Relaxed surfaces of Mn10Sb3Si3 (P-62m)

Miller indices refer to the conventional cell with roughly a = 7.3 Å, c = 5.1 Å. A slab's termination, or an adsorbate's site, needn't be the most stable one. Unless it was free, the lattice is the bulk crystal's, which may come from another functional.

A (0001) slab (20 Mn, 6 Sb and 6 Si atoms, net moment 69.6 μB), relaxed in r2SCAN with the first 16 atoms held:
32
Lattice="7.3797 0 0 -3.6899 6.391 0 0 0 23.0886" pbc="T T F"
Mn 1.804 0 9.683
Si 4.516 0 9.683
Mn -0.902 1.562 9.683
Si 1.432 2.48 9.683
Si -2.258 3.911 9.683
Mn 2.788 4.829 9.683
Mn 3.69 2.13 10.863
Mn 0 4.261 10.863
Sb 2.991 0 12.225
Mn 5.7 0 12.225
Mn 0.84 1.455 12.225
Sb -1.496 2.59 12.225
Sb 2.194 3.801 12.225
Mn -2.85 4.936 12.225
Mn 3.69 2.13 13.587
Mn 0 4.261 13.587
Sb 2.93 0 6.689
Sb -1.465 2.537 6.689
Sb 2.225 3.854 6.689
Mn 5.574 0 7.452
Mn 0.903 1.564 7.452
Mn -2.787 4.827 7.452
Mn 3.69 2.13 8.353
Mn 0 4.261 8.353
Mn 1.939 0 14.766
Mn -0.97 1.679 14.766
Mn 2.72 4.712 14.766
Si 4.533 0 14.999
Si 1.423 2.465 14.999
Si -2.267 3.926 14.999
Mn 3.69 2.13 16.075
Mn 0 4.261 16.075

A (10-12) slab (50 Mn, 15 Sb and 15 Si atoms, net moment 172.7 μB), relaxed in r2SCAN with the first 28 atoms held:
80
Lattice="7.3797 0 0 0 13.7565 0 0 0 25.6451" pbc="T T F"
Mn 3.69 3.356 10.77
Mn 0 10.301 10.938
Mn 4.53 6.466 10.998
Mn 6.478 13.245 11.038
Sb 2.194 5.411 11.418
Si 1.432 12.392 11.377
Sb 5.884 4.287 11.865
Si 5.122 11.062 11.906
Mn 2.788 10.21 12.245
Mn 0.84 3.231 12.285
Mn 3.69 13.153 12.345
Mn 0 6.342 12.513
Sb 2.991 1.88 12.823
Mn 5.7 1.88 12.823
Si 0.826 8.758 12.823
Mn 5.494 8.758 12.823
Mn 0 11.174 13.132
Mn 3.69 4.363 13.3
Mn 0.84 0.528 13.36
Mn 2.788 7.306 13.4
Si 5.122 6.454 13.739
Sb 5.884 13.229 13.78
Sb 2.194 12.105 14.227
Si 1.432 5.124 14.268
Mn 6.478 4.271 14.608
Mn 4.53 11.05 14.647
Mn 0 7.215 14.707
Mn 3.69 0.404 14.875
Sb 5.865 2.252 6.785
Si 5.081 8.785 7.175
Mn 3.769 10.893 7.175
Sb 2.898 13.509 7.314
Mn 0.147 4.144 7.688
Mn 0.833 1.421 7.854
Si 0.923 6.487 7.864
Mn 0.08 8.818 7.942
Mn 5.706 6.612 8.12
Mn 3.059 7.777 8.099
Mn 5.537 0.09 8.362
Mn 3.615 2.223 8.471
Sb 6.043 11.204 8.64
Si 5.135 4.33 8.845
Mn 2.78 5.067 8.765
Mn 0.918 12.565 8.976
Sb 2.13 10.129 9.182
Si 1.474 3.12 9.524
Mn 6.505 2.342 9.902
Mn 7.357 5.234 9.949
Mn 3.672 12.341 9.968
Mn 4.535 9.3 10.077
Sb 6.704 7.792 10.388
Mn 1.903 0.896 10.499
Si 4.516 0.926 10.493
Mn 2.053 7.954 10.732
Mn 2.053 9.562 14.913
Mn 1.903 2.864 15.146
Si 4.516 2.833 15.153
Sb 6.704 9.724 15.257
Mn 4.535 8.216 15.568
Mn 6.505 1.418 15.743
Mn 3.672 5.175 15.678
Mn 7.357 12.282 15.696
Si 1.474 0.639 16.121
Sb 2.13 7.387 16.463
Mn 0.918 4.951 16.669
Si 5.135 13.186 16.8
Mn 2.78 12.449 16.88
Sb 6.043 6.312 17.005
Mn 3.615 1.536 17.174
Mn 5.537 3.669 17.283
Mn 3.059 9.739 17.546
Mn 5.706 10.904 17.525
Mn 0.08 8.698 17.703
Mn 0.833 2.339 17.792
Si 0.923 11.029 17.781
Mn 0.147 13.372 17.957
Sb 2.898 4.007 18.331
Mn 3.769 6.623 18.47
Si 5.081 8.731 18.47
Sb 5.865 1.508 18.86

A (10-11) slab (60 Mn, 18 Sb and 18 Si atoms, net moment 205.9 μB), relaxed in r2SCAN with the first 36 atoms held:
96
Lattice="8.9621 0 0 2.8854 13.4505 0 0 0 26.2177" pbc="T T F"
Mn 2.996 6.392 11.119
Mn 8.919 13.117 11.119
Mn 7.307 6.429 11.23
Mn 4.269 13.154 11.23
Si 3.302 3.97 11.691
Si 9.226 10.695 11.691
Mn 9.735 4.398 11.875
Mn 6.696 11.123 11.875
Mn 8.271 1.531 12.136
Sb 7.155 3.999 12.136
Mn 5.232 8.256 12.136
Sb 4.117 10.725 12.136
Mn 5.151 2.327 12.397
Mn 2.113 9.052 12.397
Si 3.801 0.146 12.582
Si 9.724 6.871 12.582
Mn 5.232 5.491 13.042
Mn 11.156 12.216 13.042
Mn 2.185 1.977 13.153
Mn 8.109 8.702 13.153
Sb 6.499 0.528 13.749
Mn 2.113 5.003 13.723
Sb 3.461 7.254 13.749
Mn 8.036 11.729 13.723
Si 9.226 3.261 14.126
Mn 8.109 5.733 14.126
Si 6.187 9.987 14.126
Mn 5.071 12.458 14.126
Mn 6.696 3.025 14.528
Sb 4.117 3.501 14.503
Mn 3.658 9.751 14.528
Sb 10.041 10.226 14.503
Mn 8.919 0.97 15.098
Mn 5.881 7.696 15.098
Mn 4.269 1.007 15.21
Mn 10.192 7.732 15.21
Sb 9.329 9.466 7.095
Sb 3.437 2.299 7.224
Mn 4.809 5.913 7.277
Mn 10.493 12.411 7.438
Si 7.532 1.608 7.489
Si 4.779 8.528 7.574
Mn 6.649 10.283 7.586
Mn 0.992 1.065 7.669
Mn 7.181 7.623 7.779
Mn 5.709 3.189 8.088
Mn 2.782 9.921 8.115
Mn 5.49 0.471 8.252
Mn 2.662 7.222 8.287
Si 6.752 5.359 8.684
Si 3.682 12.155 8.684
Mn 3.068 4.479 8.986
Mn 8.833 11.21 9.2
Mn 8.076 3.388 9.332
Sb 9.543 5.82 9.363
Sb 6.425 12.557 9.45
Mn 4.972 10.221 9.59
Mn 8.158 0.395 9.679
Mn 5.139 7.084 9.676
Mn 9.855 8.68 10.034
Mn 3.908 1.94 10.122
Si 6.306 1.943 10.206
Si 3.289 8.676 10.248
Sb 1.254 2.195 10.312
Sb 7.17 8.936 10.311
Mn 5.271 4.406 10.421
Mn 11.183 11.153 10.401
Si 6.227 5.28 15.677
Si 3.222 11.99 15.677
Mn 3.712 5.739 15.825
Mn 9.659 12.461 15.851
Mn 7.913 9.409 15.974
Sb 10.056 5.277 16.124
Sb 7.013 12.006 16.14
Mn 2.217 2.777 16.245
Mn 8.013 3.626 16.54
Si 3.748 8.185 16.536
Mn 5.074 10.242 16.489
Si 6.794 1.486 16.603
Mn 7.993 6.639 17.033
Mn 4.936 13.446 16.954
Mn 5.157 3.359 17.087
Mn 2.292 10.112 17.098
Mn 5.141 6.283 17.787
Mn 11.147 13.041 17.799
Mn 5.227 0.222 17.946
Mn 2.208 6.996 17.956
Si 3.243 4.662 18.114
Si 9.297 11.36 18.147
Sb 0.576 1.903 18.202
Sb 6.465 8.529 18.273
Mn 9.189 8.85 18.359
Mn 6.841 11.151 18.694
Mn 9.727 4.612 18.758
Sb 4.142 11.461 18.825
Sb 7.003 4.678 18.877

A (11-22) slab (50 Mn, 15 Sb and 15 Si atoms, net moment 173.8 μB), relaxed in r2SCAN with the first 24 atoms held:
80
Lattice="8.9621 0 0 0 12.7821 0 0 0 23.883" pbc="T T F"
Mn 8.109 4.829 10.347
Mn 8.109 7.953 10.347
Sb 3.461 6.391 10.462
Si 6.686 0 11.327
Mn 2.194 1.455 11.335
Mn 2.194 11.327 11.335
Si 6.187 3.911 11.671
Si 6.187 8.871 11.671
Mn 8.036 2.13 11.831
Mn 8.036 10.652 11.831
Mn 5.881 6.391 11.882
Mn 3.658 4.261 11.98
Mn 1.23 6.391 11.999
Mn 3.658 8.521 11.98
Sb 1.079 3.801 12.104
Sb 1.079 8.981 12.104
Mn 5.071 1.562 12.44
Mn 5.071 11.22 12.44
Sb 0.422 0 12.556
Mn 8.118 4.936 13.429
Si 3.648 6.391 13.421
Mn 8.118 7.846 13.429
Si 3.149 2.48 13.765
Si 3.149 10.302 13.765
Sb 6.923 3.85 7.006
Sb 6.923 8.932 7.006
Si 3.545 0 7.172
Mn 4.699 2.243 7.29
Mn 4.699 10.539 7.29
Mn 8.549 1.551 7.439
Si 2.856 3.904 7.385
Si 2.856 8.878 7.385
Mn 8.549 11.231 7.439
Sb 6.349 0 7.738
Mn 2.66 6.391 7.799
Mn 0.468 4.245 7.871
Mn 0.468 8.537 7.871
Mn 7.365 6.391 8.072
Mn 2.166 1.581 8.395
Mn 2.166 11.201 8.395
Mn 4.982 4.932 8.68
Mn 4.982 7.85 8.68
Si 0.638 6.391 9.17
Mn 6.784 2.131 9.608
Si 0.272 2.49 9.634
Si 0.272 10.292 9.634
Mn 6.784 10.651 9.608
Mn 8.883 0 9.795
Mn 2.076 4.284 9.765
Mn 2.076 8.498 9.765
Mn 4.384 0 9.881
Sb 4.159 2.625 9.971
Sb 4.159 10.157 9.971
Mn 2.903 0 13.942
Mn 7.041 0 13.956
Mn 0.678 2.083 14.096
Mn 0.678 10.699 14.096
Sb 6.982 2.61 14.228
Mn 4.863 4.31 14.184
Mn 4.863 8.472 14.184
Sb 6.982 10.172 14.228
Mn 2.139 4.687 14.454
Mn 2.139 8.095 14.454
Sb 6.48 6.391 15.097
Mn 4.888 1.499 15.421
Mn 4.888 11.283 15.421
Si 0.952 0 15.649
Mn 0.316 6.391 15.602
Si 0.305 3.85 15.93
Si 0.305 8.932 15.93
Mn 3.611 6.391 15.961
Mn 2.245 2.281 16.068
Mn 2.245 10.501 16.068
Mn 8.16 1.509 16.421
Mn 8.16 11.273 16.421
Mn 6.846 4.093 16.513
Mn 6.846 8.689 16.513
Sb 4.185 3.901 16.963
Sb 4.185 8.881 16.963
Sb 3.342 0 17.097
